Relaxed structures from a DFT study of these cases:
- interstitial F in HfN (Fm-3m)
- a neutral Hf vacancy in HfN (Fm-3m)
- F trapped at a vacancy of Hf in HfN (Fm-3m)
- a neutral N vacancy in HfN (Fm-3m)
- F trapped at a vacancy of N in HfN (Fm-3m)
- F migration by the interstitial mechanism in HfN (Fm-3m)

They can include metastable forms, forms that only their symmetry keeps from distorting, and reference structures, such as a clean host or a free molecule. Many lattices were held, and may come from another functional. Learned potentials proposed many of the starting structures, and made any amorphous part.

A perfect crystal (HfN), loosely relaxed in r2SCAN with the lattice free:
{"group": "Fm-3m", "cell": {"a": 4.512}, "sites": [["Hf", "4a", 0, 0, 0], ["N", "4b", 0, 0, 0.5]]}

A supercell (1 F, 64 Hf and 64 N atoms), relaxed in r2SCAN:
129
Lattice="0 9.0231 9.0231 9.0231 0 9.0231 9.0231 9.0231 0" pbc="T T T"
N 2.113 2.113 2.114
N 4.655 4.654 2.115
N 6.774 6.774 2.25
N 9.016 9.016 2.251
F 3.386 3.386 3.386
N 6.762 4.51 4.511
Hf 9.019 4.509 4.51
N 4.51 6.761 4.511
Hf 6.777 6.777 4.516
N 9.027 6.763 4.51
Hf 11.278 6.768 4.515
Hf 4.509 9.019 4.51
N 6.763 9.027 4.51
Hf 9.013 9.013 4.516
N 11.277 9.025 4.516
Hf 6.768 11.277 4.515
N 9.025 11.276 4.516
Hf 4.58 4.579 4.58
Hf 11.214 11.214 4.572
N 4.654 2.114 4.655
N 2.114 4.654 4.655
N 6.774 2.25 6.775
N 4.51 4.51 6.762
Hf 6.777 4.516 6.777
N 9.027 4.509 6.763
Hf 11.278 4.514 6.768
N 2.25 6.774 6.775
Hf 4.516 6.776 6.777
N 6.775 6.775 6.776
Hf 9.023 6.768 6.769
N 11.275 6.761 6.762
N 4.509 9.027 6.763
Hf 6.768 9.023 6.769
N 9.017 9.016 6.772
Hf 11.276 9.012 6.777
N 13.54 9.017 6.775
Hf 4.514 11.277 6.768
N 6.761 11.275 6.762
Hf 9.012 11.276 6.777
N 11.276 11.276 6.761
Hf 13.541 11.27 6.798
N 9.017 13.54 6.775
Hf 11.27 13.541 6.799
N 9.016 2.251 9.017
Hf 4.51 4.51 9.019
N 6.763 4.509 9.028
Hf 9.013 4.516 9.014
N 11.277 4.516 9.026
N 4.509 6.763 9.028
Hf 6.768 6.768 9.024
N 9.017 6.772 9.017
Hf 11.277 6.776 9.013
N 13.54 6.775 9.018
N 2.251 9.016 9.017
Hf 4.516 9.013 9.014
N 6.772 9.016 9.017
Hf 9.021 9.021 9.022
N 11.279 9.026 9.026
Hf 13.537 9.031 9.032
N 15.786 9.026 9.027
N 4.516 11.277 9.026
Hf 6.776 11.276 9.013
N 9.026 11.279 9.027
Hf 11.28 11.28 9.02
N 13.535 11.281 9.039
Hf 15.783 11.278 9.028
N 6.775 13.54 9.018
Hf 9.032 13.537 9.032
N 11.282 13.535 9.039
N 9.026 15.785 9.027
Hf 11.278 15.783 9.028
Hf 11.214 4.572 11.214
Hf 4.572 11.214 11.215
Hf 6.768 4.514 11.278
N 9.025 4.516 11.277
Hf 4.514 6.768 11.278
N 6.762 6.761 11.276
Hf 9.012 6.776 11.277
N 11.276 6.76 11.276
Hf 13.541 6.798 11.27
N 4.516 9.025 11.277
Hf 6.776 9.012 11.277
N 9.026 9.026 11.28
Hf 11.28 9.019 11.28
N 13.535 9.038 11.282
Hf 15.783 9.028 11.279
N 6.761 11.276 11.276
Hf 9.02 11.28 11.28
N 11.283 11.283 11.283
Hf 13.54 11.272 11.273
N 15.777 11.281 11.282
Hf 18.018 11.275 11.275
Hf 6.798 13.541 11.27
N 9.039 13.535 11.282
Hf 11.272 13.539 11.273
N 13.532 13.532 11.279
Hf 9.028 15.783 11.279
N 11.282 15.777 11.282
Hf 11.275 18.018 11.275
N 9.017 6.774 13.54
Hf 11.27 6.798 13.541
N 6.775 9.017 13.54
Hf 9.032 9.031 13.537
N 11.281 9.038 13.535
Hf 6.798 11.27 13.541
N 9.039 11.281 13.535
Hf 11.272 11.272 13.54
N 13.532 11.279 13.533
N 11.279 13.532 13.533
Hf 13.541 13.541 13.541
N 15.779 13.53 13.531
Hf 18.014 13.54 13.541
N 13.53 15.778 13.531
Hf 15.785 15.784 13.533
Hf 13.541 18.014 13.541
N 9.027 9.026 15.786
Hf 11.278 9.027 15.784
Hf 9.028 11.278 15.784
N 11.281 11.281 15.778
N 13.53 13.53 15.779
Hf 15.785 13.532 15.785
Hf 13.533 15.784 15.785
N 15.788 15.788 15.789
Hf 18.037 15.797 15.797
Hf 15.797 18.037 15.797
Hf 11.275 11.275 18.019
Hf 13.54 13.54 18.014
Hf 15.797 15.797 18.038
Hf 18.036 18.036 18.037

A supercell (63 Hf and 64 N atoms), relaxed in r2SCAN:
127
Lattice="0 9.0231 9.0231 9.0231 0 9.0231 9.0231 9.0231 0" pbc="T T T"
Hf 2.203 2.203 0
Hf 4.511 4.511 0
Hf 6.819 6.819 -0.001
Hf 2.202 0.001 2.203
Hf 0 2.203 2.203
Hf 9.022 6.82 2.202
Hf 6.82 9.023 2.202
N 2.252 2.253 2.252
N 4.511 4.512 2.252
N 6.769 6.77 2.251
N 9.023 9.024 2.332
Hf 4.511 0 4.511
N 4.511 2.252 4.512
Hf -0.001 4.511 4.511
N 2.251 4.512 4.512
Hf 4.51 4.511 4.511
N 6.77 4.512 4.512
Hf 9.022 4.511 4.511
N 4.511 6.771 4.512
Hf 6.775 6.775 4.51
N 9.022 6.772 4.492
Hf 11.269 6.774 4.511
Hf 4.511 9.023 4.511
N 6.771 9.022 4.492
N 11.274 9.022 4.49
Hf 6.773 11.27 4.511
N 9.021 11.275 4.49
Hf 11.27 11.271 4.509
Hf 9.024 9.025 4.569
Hf 6.819 -0.001 6.819
Hf 9.023 2.203 6.82
N 6.769 2.251 6.769
N 4.511 4.512 6.771
Hf 6.774 4.51 6.775
N 9.022 4.492 6.772
Hf 11.269 4.511 6.773
Hf -0.002 6.819 6.819
N 2.251 6.769 6.769
Hf 4.509 6.775 6.775
N 6.766 6.766 6.766
Hf 9.023 6.763 6.763
N 11.281 6.766 6.766
Hf 13.536 6.774 6.774
Hf 2.201 9.022 6.82
N 4.491 9.022 6.772
Hf 6.762 9.024 6.763
N 9.021 9.022 6.794
Hf 11.282 9.023 6.762
N 13.554 9.023 6.771
Hf 4.51 11.27 6.774
N 6.765 11.282 6.766
Hf 9.022 11.283 6.762
N 11.279 11.28 6.764
Hf 13.534 11.272 6.776
Hf 6.774 13.537 6.774
Hf 11.271 13.534 6.775
N 9.023 13.555 6.771
Hf 6.819 2.202 9.023
N 9.023 2.334 9.024
Hf 4.511 4.511 9.023
N 6.771 4.492 9.022
N 11.274 4.491 9.022
Hf 9.024 4.569 9.025
Hf 2.202 6.82 9.023
N 4.491 6.772 9.022
Hf 6.762 6.763 9.024
N 9.021 6.794 9.021
Hf 11.282 6.763 9.023
N 13.554 6.771 9.023
N 2.332 9.024 9.024
Hf 4.568 9.025 9.025
N 6.794 9.022 9.022
Hf 9.022 9.023 9.023
N 11.251 9.024 9.024
Hf 13.476 9.021 9.021
N 15.712 9.022 9.022
N 4.49 11.275 9.022
Hf 6.762 11.283 9.023
N 9.023 11.251 9.024
Hf 11.282 11.282 9.021
N 13.553 11.274 9.023
Hf 9.02 13.476 9.021
N 6.77 13.555 9.023
N 11.273 13.553 9.023
N 9.021 15.712 9.022
Hf 6.773 4.511 11.27
N 9.022 4.491 11.275
Hf 11.27 4.509 11.271
Hf 4.511 6.774 11.27
N 6.765 6.766 11.282
Hf 9.022 6.763 11.283
N 11.279 6.764 11.28
Hf 13.534 6.776 11.272
N 4.49 9.022 11.275
Hf 6.762 9.023 11.283
N 9.023 9.024 11.251
Hf 11.282 9.021 11.283
N 13.553 9.023 11.274
Hf 4.508 11.271 11.271
N 6.763 11.28 11.28
Hf 9.021 11.283 11.283
N 11.278 11.279 11.279
Hf 13.535 11.27 11.27
N 15.793 11.276 11.276
Hf 6.775 13.534 11.272
Hf 11.27 13.536 11.27
N 13.533 13.534 11.274
N 9.023 13.553 11.274
N 11.275 15.794 11.276
Hf 6.774 6.774 13.537
Hf 11.271 6.776 13.534
Hf 9.02 9.021 13.477
Hf 6.775 11.272 13.534
Hf 11.269 11.27 13.536
N 13.533 11.275 13.534
N 11.274 13.534 13.534
Hf 13.534 13.535 13.534
N 15.793 13.534 13.534
N 13.533 15.794 13.534
N 9.023 6.771 13.555
N 6.77 9.023 13.555
N 11.273 9.023 13.553
N 9.023 11.274 13.553
N 9.021 9.021 15.714
N 11.275 11.276 15.794
N 13.533 13.534 15.793
N 15.792 15.793 15.793

A supercell (1 F, 63 Hf and 64 N atoms), relaxed in r2SCAN:
128
Lattice="0 9.0231 9.0231 9.0231 0 9.0231 9.0231 9.0231 0" pbc="T T T"
Hf 0.016 2.179 2.179
N 2.247 2.247 2.248
N 6.773 6.773 2.25
Hf 6.842 9.008 2.181
N 4.509 4.514 2.252
N 9.143 8.908 2.562
N 4.509 2.252 4.514
Hf 0.007 4.512 4.513
N 2.253 4.515 4.515
Hf 4.504 4.516 4.517
N 6.77 4.512 4.513
N 4.51 6.772 4.512
Hf 6.773 6.776 4.511
N 9.026 6.754 4.521
Hf 11.28 6.763 4.525
Hf 4.508 9.017 4.515
N 6.771 9.017 4.467
N 11.294 9.017 4.523
Hf 6.781 11.263 4.512
N 9.025 11.275 4.464
Hf 11.268 11.276 4.513
Hf 9.026 9.02 4.623
N 6.773 2.249 6.774
N 4.51 4.511 6.772
Hf 6.773 4.511 6.777
N 9.026 4.52 6.755
Hf 11.28 4.524 6.763
N 2.246 6.773 6.774
Hf 4.5 6.773 6.774
N 6.757 6.77 6.77
Hf 9.019 6.777 6.777
N 11.273 6.774 6.775
Hf 13.521 6.764 6.764
N 4.491 9.023 6.773
Hf 6.756 9.029 6.768
N 9.012 9.031 6.826
Hf 11.267 9.031 6.78
N 13.523 9.017 6.752
Hf 4.518 11.275 6.769
N 6.769 11.279 6.766
Hf 9.021 11.289 6.769
N 11.277 11.287 6.767
Hf 13.531 11.273 6.776
Hf 6.771 13.529 6.77
Hf 11.271 13.54 6.774
N 9.022 13.559 6.77
N 9.142 2.562 8.908
N 15.481 8.899 8.9
Hf 6.842 2.181 9.009
Hf 4.508 4.514 9.017
N 6.771 4.467 9.017
N 11.294 4.523 9.017
Hf 9.026 4.623 9.02
N 4.491 6.772 9.023
Hf 6.756 6.768 9.029
N 9.012 6.826 9.032
Hf 11.267 6.779 9.031
N 13.523 6.751 9.018
N 2.32 9.034 9.034
Hf 4.563 9.024 9.024
N 6.785 9.03 9.03
Hf 9.014 9.03 9.03
N 11.221 9.031 9.032
Hf 13.424 9.021 9.021
Hf 2.23 11.24 9.011
N 4.496 11.275 9.021
Hf 6.754 11.291 9.017
N 9.015 11.261 9.032
Hf 11.276 11.288 9.021
N 13.579 11.276 9.019
Hf 4.519 13.526 9.021
N 6.769 13.549 9.023
Hf 9.02 13.482 9.021
N 11.271 13.554 9.025
N 9.012 15.725 9.032
Hf 6.803 15.814 9.013
Hf 11.223 15.846 9.028
F 17.275 9.788 9.788
Hf 2.23 9.011 11.241
Hf 9.033 15.816 11.243
Hf 6.781 4.512 11.264
N 9.025 4.464 11.276
Hf 11.268 4.513 11.276
Hf 4.518 6.768 11.275
N 6.769 6.766 11.28
Hf 9.021 6.769 11.289
N 11.277 6.766 11.287
Hf 13.531 6.775 11.274
N 4.496 9.021 11.275
Hf 6.754 9.016 11.292
N 9.015 9.032 11.261
Hf 11.276 9.021 11.289
N 13.579 9.019 11.276
Hf 4.507 11.274 11.275
N 6.77 11.275 11.275
Hf 9.025 11.291 11.291
N 11.277 11.278 11.279
Hf 13.534 11.263 11.263
N 15.79 11.278 11.279
Hf 6.772 13.534 11.272
N 9.025 13.546 11.275
Hf 11.277 13.532 11.274
N 13.54 13.526 11.271
N 11.283 15.787 11.286
Hf 6.772 6.77 13.529
Hf 11.271 6.774 13.54
Hf 4.519 9.02 13.526
N 6.769 9.022 13.55
Hf 9.021 9.02 13.483
Hf 6.772 11.272 13.535
N 9.025 11.275 13.547
Hf 11.277 11.273 13.532
N 13.54 11.27 13.526
Hf 9.025 13.53 13.53
N 11.274 13.53 13.53
Hf 13.535 13.534 13.534
N 15.797 13.527 13.528
N 13.536 15.793 13.531
N 9.022 6.77 13.56
N 11.271 9.024 13.555
N 9.012 9.031 15.726
Hf 6.803 9.013 15.815
Hf 11.223 9.027 15.846
Hf 9.033 11.243 15.817
N 11.283 11.286 15.787
N 13.536 13.53 15.793
N 15.784 15.787 15.787
Hf 18.042 15.848 15.848

A supercell (64 Hf and 63 N atoms), relaxed in r2SCAN:
127
Lattice="0 9.0231 9.0231 9.0231 0 9.0231 9.0231 9.0231 0" pbc="T T T"
Hf 0.01 0.01 0.01
Hf 2.253 2.253 0.001
Hf 4.506 4.506 0.006
Hf 2.253 0 2.253
Hf 0 2.253 2.253
Hf 4.51 2.258 2.258
Hf 2.258 4.51 2.258
N 4.526 4.526 2.256
Hf 6.753 4.502 2.251
Hf 4.502 6.753 2.251
N 6.767 6.767 2.256
Hf 9.032 6.78 2.261
Hf 6.78 9.032 2.261
N 9.008 9.008 2.255
Hf 4.506 0.006 4.506
Hf 2.258 2.258 4.511
N 4.526 2.256 4.526
Hf 6.753 2.25 4.502
Hf 0.005 4.506 4.506
N 2.256 4.526 4.526
Hf 4.5 4.501 4.501
N 6.765 4.509 4.509
Hf 2.25 6.754 4.502
N 4.508 6.765 4.509
Hf 6.768 6.768 4.513
N 9.02 6.767 4.51
Hf 11.276 6.777 4.503
N 6.767 9.02 4.51
Hf 9.028 9.028 4.505
N 11.278 9.009 4.526
Hf 6.776 11.276 4.503
N 9.009 11.278 4.526
Hf 4.502 2.251 6.754
N 6.767 2.255 6.767
Hf 9.032 2.26 6.781
Hf 2.25 4.502 6.754
N 4.508 4.509 6.766
Hf 6.768 4.513 6.769
N 9.02 4.51 6.767
Hf 11.276 4.503 6.777
N 2.255 6.767 6.767
Hf 4.513 6.768 6.769
N 6.768 6.768 6.768
Hf 9.023 6.765 6.765
N 11.278 6.767 6.767
Hf 13.534 6.769 6.769
Hf 2.26 9.032 6.781
N 4.509 9.02 6.767
Hf 6.765 9.023 6.765
N 9.025 9.025 6.765
Hf 11.281 9.031 6.757
N 13.536 9.025 6.767
Hf 4.503 11.276 6.777
N 6.767 11.278 6.767
Hf 9.03 11.281 6.757
N 11.276 11.276 6.777
Hf 6.769 13.534 6.769
N 9.024 13.537 6.767
Hf 6.78 2.26 9.032
N 9.008 2.255 9.008
N 6.767 4.51 9.021
Hf 9.027 4.505 9.028
N 11.278 4.525 9.009
Hf 2.26 6.78 9.032
N 4.509 6.767 9.021
Hf 6.765 6.765 9.023
N 9.025 6.765 9.025
Hf 11.281 6.758 9.031
N 13.537 6.767 9.025
N 2.254 9.008 9.008
Hf 4.505 9.028 9.028
N 6.765 9.025 9.025
Hf 9.024 9.025 9.025
N 11.281 9.014 9.014
Hf 13.53 9.022 9.022
N 15.791 9.025 9.025
N 4.525 11.278 9.009
Hf 6.757 11.281 9.031
N 9.014 11.282 9.014
Hf 11.278 11.278 9.047
N 13.545 11.278 9.012
N 6.767 13.537 9.024
Hf 9.021 13.53 9.022
N 11.278 13.545 9.012
Hf 13.535 13.535 9.027
N 9.025 15.791 9.025
Hf 6.776 4.503 11.276
N 9.009 4.525 11.279
Hf 4.503 6.777 11.276
N 6.767 6.767 11.279
Hf 9.031 6.757 11.281
N 11.276 6.776 11.277
N 4.525 9.009 11.279
Hf 6.757 9.031 11.281
N 9.014 9.014 11.281
Hf 11.278 9.047 11.278
N 13.545 9.012 11.279
N 6.776 11.276 11.277
Hf 9.047 11.278 11.278
N 11.278 11.279 11.278
Hf 13.51 11.279 11.279
N 15.78 11.28 11.28
N 9.012 13.545 11.279
Hf 11.279 13.51 11.279
N 13.543 13.543 11.276
N 11.28 15.78 11.281
Hf 6.769 6.769 13.534
N 9.024 6.767 13.537
N 6.767 9.024 13.537
Hf 9.022 9.022 13.53
N 11.278 9.012 13.545
Hf 13.535 9.027 13.535
N 9.012 11.279 13.545
Hf 11.279 11.279 13.51
N 13.543 11.276 13.543
Hf 9.026 13.535 13.535
N 11.275 13.543 13.543
Hf 13.532 13.532 13.533
N 15.792 13.532 13.532
N 13.532 15.792 13.532
N 9.025 9.025 15.792
N 11.28 11.281 15.781
N 13.532 13.532 15.792
N 15.789 15.789 15.789
Hf 18.044 15.789 15.789
Hf 15.789 18.044 15.789
Hf 15.789 15.789 18.044

A supercell (1 F, 64 Hf and 63 N atoms), relaxed in r2SCAN:
128
Lattice="0 9.0231 9.0231 9.0231 0 9.0231 9.0231 9.0231 0" pbc="T T T"
Hf 0.005 0.005 0.005
Hf 4.508 4.508 0.005
F 2.252 2.245 2.245
N 4.495 4.496 2.254
Hf 6.755 4.522 2.252
Hf 4.522 6.754 2.252
N 6.767 6.767 2.256
Hf 9.011 6.78 2.259
Hf 6.779 9.012 2.259
N 9.039 9.04 2.257
Hf 4.508 0.005 4.508
N 4.495 2.254 4.496
Hf 6.754 2.252 4.523
Hf 0.004 4.508 4.508
N 2.254 4.496 4.497
Hf 4.506 4.506 4.506
N 6.775 4.513 4.513
Hf 2.252 6.754 4.523
N 4.512 6.775 4.513
Hf 6.768 6.768 4.518
N 9.019 6.762 4.514
Hf 11.277 6.769 4.522
N 6.762 9.019 4.514
Hf 9.025 9.026 4.506
N 11.278 9.039 4.495
Hf 6.769 11.277 4.522
N 9.038 11.278 4.495
Hf 11.283 11.284 4.682
Hf 4.522 2.252 6.755
N 6.767 2.255 6.767
Hf 9.011 2.259 6.78
Hf 2.252 4.522 6.755
N 4.512 4.513 6.776
Hf 6.768 4.518 6.768
N 9.019 4.514 6.762
Hf 11.277 4.522 6.769
N 2.255 6.767 6.767
Hf 4.518 6.768 6.768
N 6.766 6.767 6.767
Hf 9.017 6.765 6.765
N 11.278 6.767 6.767
Hf 13.54 6.769 6.769
Hf 2.258 9.012 6.78
N 4.514 9.019 6.763
Hf 6.765 9.017 6.765
N 9.02 9.021 6.769
Hf 11.279 9.012 6.764
N 13.538 9.02 6.771
Hf 4.522 11.278 6.769
N 6.767 11.278 6.767
Hf 9.012 11.28 6.764
N 11.278 11.278 6.809
N 9.02 13.538 6.772
Hf 6.779 2.259 9.012
N 9.039 2.257 9.04
N 6.762 4.514 9.019
Hf 9.025 4.506 9.026
N 11.278 4.494 9.039
Hf 2.258 6.78 9.012
N 4.514 6.762 9.019
Hf 6.765 6.765 9.017
N 9.02 6.768 9.021
Hf 11.279 6.764 9.013
N 13.538 6.771 9.02
N 2.257 9.041 9.04
Hf 4.506 9.026 9.026
N 6.769 9.021 9.021
Hf 9.029 9.029 9.03
N 11.282 9.021 9.021
Hf 13.528 9.026 9.026
N 15.782 9.022 9.022
N 4.494 11.278 9.04
Hf 6.765 11.279 9.013
N 9.021 11.283 9.021
Hf 11.274 11.274 9.004
N 13.535 11.278 9.021
N 6.771 13.538 9.02
Hf 9.026 13.528 9.026
N 11.278 13.536 9.021
Hf 13.53 13.531 9.029
N 9.021 15.782 9.021
Hf 6.769 4.522 11.278
N 9.038 4.496 11.279
Hf 11.283 4.681 11.284
Hf 4.521 6.769 11.278
N 6.767 6.767 11.279
Hf 9.012 6.764 11.28
N 11.278 6.808 11.278
N 4.494 9.04 11.278
Hf 6.765 9.013 11.28
N 9.021 9.021 11.283
Hf 11.274 9.003 11.274
N 13.535 9.021 11.278
Hf 4.684 11.284 11.284
N 6.81 11.278 11.278
Hf 9.004 11.274 11.274
N 11.278 11.278 11.278
Hf 13.553 11.283 11.283
N 15.746 11.279 11.279
Hf 17.873 11.274 11.274
N 9.021 13.536 11.278
N 13.536 13.536 11.274
Hf 11.283 13.553 11.283
N 11.279 15.746 11.279
Hf 11.274 17.872 11.274
N 9.02 6.771 13.538
N 6.771 9.02 13.538
Hf 9.026 9.026 13.528
N 11.278 9.021 13.535
Hf 13.53 9.029 13.531
N 9.021 11.278 13.535
N 13.536 11.274 13.536
Hf 9.029 13.531 13.531
N 11.274 13.536 13.536
Hf 13.527 13.527 13.527
N 15.788 13.537 13.537
N 13.537 15.788 13.537
Hf 15.792 15.792 13.54
Hf 11.283 11.283 13.553
N 11.279 11.279 15.746
N 9.021 9.021 15.782
N 13.536 13.537 15.788
Hf 15.792 13.54 15.792
N 15.79 15.79 15.79
Hf 18.039 15.789 15.789
Hf 15.789 18.039 15.789
Hf 11.273 11.274 17.872
Hf 15.789 15.789 18.039
